Relaxed surfaces of LuO4N (I-4)

Miller indices refer to the conventional cell with roughly a = 9.0 Å, c = 9.7 Å. A slab's termination, or an adsorbate's site, needn't be the most stable one. Unless it was free, the lattice is the bulk crystal's, which may come from another functional.

A (001) slab (12 Lu, 12 N and 48 O atoms), relaxed in r2SCAN:
72
Lattice="9.3223 0 0 0 9.3223 0 0 0 29.8748" pbc="T T F"
O 2.673 2.613 7.527
O 5.606 8.132 7.907
O 0.597 2.835 8.152
O 5.18 0.904 8.288
N 1.764 2.729 8.408
N 5.114 9.032 8.637
Lu 4.494 3.061 8.94
O 3.485 4.969 9.045
O 6.134 4.503 9.333
Lu 5.006 6.261 9.351
O 2.2 2.711 9.634
O 4.563 8.692 9.711
O 1.186 6.068 10.289
O 7.3 2.154 10.443
O 4.439 3.059 11.021
Lu 2.923 4.594 11.127
O 4.71 5.773 11.35
O 8.905 1.067 11.438
N 8.04 1.94 11.404
Lu 6.147 4.145 11.434
N 0.833 6.587 11.358
O 0.041 7.527 11.432
O 1.334 6.106 12.448
O 7.888 2.698 12.454
O 1.588 3.073 12.579
O 7.649 5.743 12.705
O 3.201 4.165 13.537
N 2.291 3.342 13.629
Lu 0.153 1.371 13.816
O 6.185 4.601 13.833
N 7.093 5.434 13.824
Lu 9.195 7.496 13.904
O 1.378 9.044 13.991
O 7.951 9.137 13.994
O 1.991 2.755 14.681
O 7.516 5.994 14.849
O 6.229 1.671 15.205
O 3.045 7.251 15.302
O 0.045 1.209 15.941
O 9.285 7.782 16.023
Lu 1.601 9.028 16.125
Lu 7.727 9.287 16.113
N 5.725 2.089 16.261
O 4.916 3.013 16.311
O 4.358 5.916 16.413
N 3.574 6.861 16.355
O 6.071 1.497 17.357
O 3.283 7.502 17.438
O 3.001 1.239 17.494
O 6.309 7.774 17.505
O 1.455 0.129 18.547
O 7.873 8.883 18.528
N 2.409 0.9 18.598
N 6.941 8.083 18.587
Lu 4.511 2.885 18.724
O 6.068 4.427 18.81
Lu 4.785 6.105 18.829
O 3.307 4.554 18.979
O 2.861 1.377 19.649
O 6.559 7.552 19.642
O 8.348 2.819 20.707
O 4.791 3.034 20.843
Lu 6.414 4.323 20.841
O 4.9 5.764 20.932
O 1.975 6.491 20.862
O 1.051 3.452 21.143
N 9.154 3.676 21.14
Lu 3.17 4.521 21.111
O 8.685 4.771 21.568
N 1.817 6.659 22.127
O 1.231 7.598 22.59
O 2.334 5.735 22.864

A (001) slab (12 Lu, 12 N and 48 O atoms), relaxed in r2SCAN:
72
Lattice="9.3223 0 0 0 9.3223 0 0 0 34.4048" pbc="T T F"
O 8.041 3.243 9.831
O 1.281 6.079 9.831
O 1.522 4.008 10.493
O 7.8 5.314 10.493
N 7.986 4.133 10.748
N 1.337 5.189 10.748
O 1.334 0.252 11.332
Lu 9.008 1.613 11.253
Lu 0.314 7.709 11.253
O 7.988 9.07 11.332
O 8.168 3.718 11.933
O 1.154 5.604 11.933
O 6.195 1.482 12.552
O 3.127 7.84 12.552
O 9.138 1.355 13.344
O 0.184 7.967 13.344
Lu 1.591 0.19 13.464
Lu 7.731 9.133 13.464
N 5.871 2.071 13.597
O 5.229 3.119 13.621
O 4.093 6.204 13.621
N 3.452 7.252 13.597
O 6.224 1.529 14.715
O 3.098 7.794 14.715
O 3.173 1.511 14.805
O 6.149 7.812 14.805
O 1.531 0.59 15.888
N 2.594 1.214 15.918
N 6.729 8.109 15.918
O 7.791 8.732 15.888
Lu 4.895 3.077 16.081
Lu 4.427 6.245 16.081
O 3.315 4.425 16.198
O 6.007 4.897 16.198
O 3.149 1.572 16.968
O 6.173 7.751 16.968
O 7.751 3.149 17.436
O 1.572 6.173 17.436
O 4.897 3.315 18.207
O 4.425 6.007 18.207
Lu 3.077 4.427 18.324
Lu 6.245 4.895 18.324
O 8.732 1.531 18.516
N 8.109 2.594 18.487
N 1.214 6.729 18.487
O 0.59 7.791 18.516
O 7.812 3.173 19.6
O 1.511 6.149 19.6
O 1.529 3.098 19.689
O 7.794 6.224 19.689
N 2.071 3.452 20.808
O 3.119 4.093 20.784
O 6.204 5.229 20.784
N 7.252 5.871 20.808
Lu 9.133 1.591 20.941
Lu 0.19 7.731 20.941
O 1.355 0.184 21.06
O 7.967 9.138 21.06
O 1.482 3.127 21.853
O 7.84 6.195 21.853
O 3.718 1.154 22.471
O 5.604 8.168 22.471
O 9.07 1.334 23.073
O 0.252 7.988 23.073
Lu 1.613 0.314 23.151
Lu 7.709 9.008 23.151
N 4.133 1.337 23.657
N 5.189 7.986 23.657
O 5.314 1.522 23.911
O 4.008 7.8 23.911
O 3.243 1.281 24.574
O 6.079 8.041 24.574

A (110) slab (8 Lu, 8 N and 32 O atoms), relaxed in r2SCAN with the first 20 atoms held:
48
Lattice="8.225 0 0 -2.341 7.8848 0 0 0 28.0829" pbc="T T F"
O 1.391 0.204 11.697
N 0.183 4.364 11.66
O 4.526 7.656 11.739
Lu 6.179 6.254 11.795
O -0.997 3.89 11.885
Lu -0.165 1.534 11.958
O 4.406 4.56 11.985
N 4.46 4.447 13.208
O 3.762 3.65 13.857
O 5.289 5.183 13.871
O 7.711 0.703 14.226
O 0.521 2.603 14.212
N 0.052 1.598 14.875
O 0.175 1.58 16.098
Lu 4.459 4.221 16.125
O 6.955 4.093 16.198
O 3.11 2.575 16.344
Lu 1.294 3.761 16.288
O 2.741 5.334 16.386
N -1.152 5.36 16.423
O 3.512 6.429 7.791
O 2.73 4.396 7.945
O 3.072 1.239 8.001
O 5.245 1.322 8.207
N 3.156 5.395 8.468
N 4.134 0.962 8.588
Lu 1.551 0.296 9.62
Lu 4.23 7.652 9.636
O 4.054 0.247 9.663
O 3.279 5.51 9.736
O 6.153 6.559 9.709
O -0.188 1.397 9.809
O 1.127 3.585 11.542
O 0.296 5.598 11.597
O 0 5.819 16.486
O 6.058 6.044 16.54
O 1.407 0.769 18.347
O 4.334 4.16 18.274
O 4.366 0.014 18.42
Lu 3.19 2.291 18.447
O 1.594 3.823 18.374
Lu 2.784 5.513 18.463
N 5.029 0.295 19.495
N 1.332 0.618 19.615
O 5.058 1.462 19.876
O 3.256 7.24 20.082
O -1.846 7.81 20.138
O 2.222 1.254 20.292

A (130) slab (16 Lu, 16 N and 64 O atoms), relaxed in r2SCAN with the first 42 atoms held:
96
Lattice="9.8383 0 0 -4.9191 14.7399 0 0 0 28.9176" pbc="T T F"
N 1.312 6.925 11.831
N -1.312 10.638 11.956
O 1.371 1.274 12.236
O -0.256 11.254 12.173
O 2.398 6.427 12.323
O 0.256 6.708 12.447
O -2.398 11.13 12.454
O 5.915 1.314 12.578
Lu 3.789 1.553 12.588
Lu -1.131 13.186 13.381
O 0.995 13.426 13.392
O 2.521 3.61 13.516
O 5.175 8.032 13.522
O -2.521 8.313 13.647
O -3.548 13.466 13.734
O 4.663 3.486 13.797
N 3.607 4.102 14.014
N 6.231 7.815 14.139
O 3.924 0.407 14.299
O 8.468 0.749 14.259
Lu 1.131 5.499 14.379
Lu 6.05 0.397 14.538
O -0.995 5.489 14.619
O 3.548 5.147 14.659
N -3.607 12.821 14.779
N 8.526 1.794 14.904
O -0.256 2.41 15.12
O 6.29 7.17 15.184
O -2.521 12.323 15.271
O 7.44 2.286 15.402
O 5.175 12.604 15.395
O 0.995 7.21 15.526
Lu -1.131 7.449 15.536
Lu -1.131 4.342 16.329
O 0.995 4.582 16.34
O -2.398 9.506 16.464
O 0.256 13.928 16.47
O 2.398 14.209 16.595
O 6.29 4.622 16.682
O -0.256 9.381 16.745
N -1.312 9.998 16.962
N 1.312 13.711 17.087
O -0.632 7.592 6.306
O -2.427 8.801 6.602
N -1.573 7.903 6.976
O -1.821 7.373 8.124
O 0.487 10.296 8.053
O 2.34 11.446 8.065
Lu 6.198 8.748 8.538
O 4.132 9.096 8.493
N 1.534 10.593 8.56
O 4.262 13.421 9.014
Lu 4.108 11.018 9.563
O 7.62 0.065 9.665
O 1.925 10.08 9.686
N 3.321 13.738 9.74
O 6.178 10.425 9.758
Lu 3.5 8.113 10.206
O 0.477 1.914 10.356
O 5.602 7.723 10.351
O 2.934 12.88 10.64
O 2.59 2.289 10.749
O 1.33 7.548 10.76
N 1.434 1.824 11.089
O -1.365 9.581 11.332
O 4.032 9.775 11.313
Lu 1.15 14.317 11.503
Lu 6.056 9.303 11.637
O -0.913 14.291 11.621
O -0.913 6.344 17.297
Lu -3.782 11.333 17.281
Lu 1.15 6.318 17.415
O 4.032 10.861 17.604
O -1.365 11.055 17.586
N 6.353 4.072 17.829
O 7.51 3.607 18.169
O 1.33 13.088 18.158
O 2.934 7.755 18.277
O 5.396 3.982 18.562
O -4.237 12.912 18.567
Lu 3.5 12.523 18.712
N 3.321 6.897 19.177
O 6.178 10.211 19.16
O 1.925 10.556 19.231
O 2.701 5.831 19.252
Lu 4.108 9.618 19.354
O 4.262 7.215 19.904
N 1.534 10.043 20.358
O 4.132 11.539 20.424
Lu -3.64 11.888 20.379
O -1.821 13.262 20.794
O 2.34 9.189 20.853
O 0.487 10.34 20.865
N -1.573 12.733 21.941
O -2.427 11.835 22.316
O -0.632 13.044 22.612

A (310) slab (16 Lu, 16 N and 64 O atoms), relaxed in r2SCAN with the first 54 atoms held:
96
Lattice="9.8383 0 0 -4.9191 14.7399 0 0 0 30.6941" pbc="T T F"
O 0.995 5.433 12.221
O 1.371 0.165 12.404
Lu 3.789 0.615 12.392
Lu -1.131 5.281 12.406
O 6.29 5.731 12.394
O 5.915 0.463 12.578
O -0.256 3.155 13.226
Lu 1.131 13.259 13.258
O -0.995 13.444 13.41
O 7.44 3.305 13.494
N 6.231 6.18 13.537
O 2.398 8.465 13.516
N 8.526 2.612 13.589
O 0.256 8.197 13.666
O 3.548 13.271 13.708
O 8.468 1.469 14.038
O 5.175 6.543 14.08
O 7.317 6.275 14.23
N 1.312 8.56 14.209
N 3.607 12.128 14.157
O 3.924 1.295 14.336
O 2.521 11.435 14.252
Lu 6.05 1.481 14.488
O 4.663 11.585 14.52
O 0.995 14.277 15.168
Lu 3.789 9.459 15.34
O -3.548 14.575 15.342
O 1.371 9.009 15.352
Lu -1.131 14.125 15.354
O 5.915 9.306 15.526
Lu 6.05 7.363 16.206
O -0.256 11.999 16.174
O 3.924 7.548 16.358
O -2.398 12.149 16.442
N 1.312 0.284 16.485
O 7.317 2.569 16.464
N -1.312 11.456 16.537
O 5.175 2.301 16.614
O -1.371 7.375 16.656
O 0.256 0.647 17.028
O -1.371 10.313 16.986
N -1.312 6.232 17.105
O 2.398 0.379 17.178
N 6.231 2.664 17.157
O 7.44 5.539 17.2
O 3.924 10.139 17.284
Lu 6.05 10.325 17.436
O -0.256 5.689 17.468
O 5.915 8.381 18.116
O 6.29 3.113 18.3
Lu -1.131 3.563 18.288
Lu 3.789 8.229 18.302
O 1.371 8.679 18.29
O 0.995 3.411 18.474
O 6.482 7.411 6.365
N 7.17 7.096 7.289
O -1.393 7.298 7.316
O 6.696 6.522 8.348
Lu -1.112 6.379 9.407
O 3.256 3.625 9.502
O 1.025 6.439 9.669
N 3.495 2.813 10.426
O -0.887 4.526 10.414
Lu 1.23 4.495 10.446
O 4.491 2.104 10.468
O -4.545 14.244 10.585
O -2.396 14.626 10.585
O 2.277 9.63 10.861
N -3.546 14.574 11.179
O -1.062 7.144 11.337
N 1.406 10.406 11.331
O 2.633 2.739 11.382
Lu 1.005 7.574 11.509
O 1.649 11.613 11.527
O 0.283 9.916 11.613
O 5.202 13.667 19.081
Lu 1.005 1.27 19.185
O -3.27 11.971 19.167
O 2.633 6.105 19.312
O 8.776 1.7 19.357
N -3.513 13.178 19.363
N 1.373 9.009 19.515
O -2.642 13.954 19.833
O 2.523 8.957 20.109
O 0.374 9.339 20.109
Lu 1.23 4.349 20.248
O 4.491 6.74 20.226
O -0.887 4.318 20.28
N 3.495 6.031 20.268
O 1.025 2.404 21.025
O 3.256 5.219 21.192
Lu 8.726 2.465 21.287
O 6.696 2.322 22.346
O 8.445 1.546 23.378
N 7.17 1.748 23.405
O 6.482 1.433 24.329
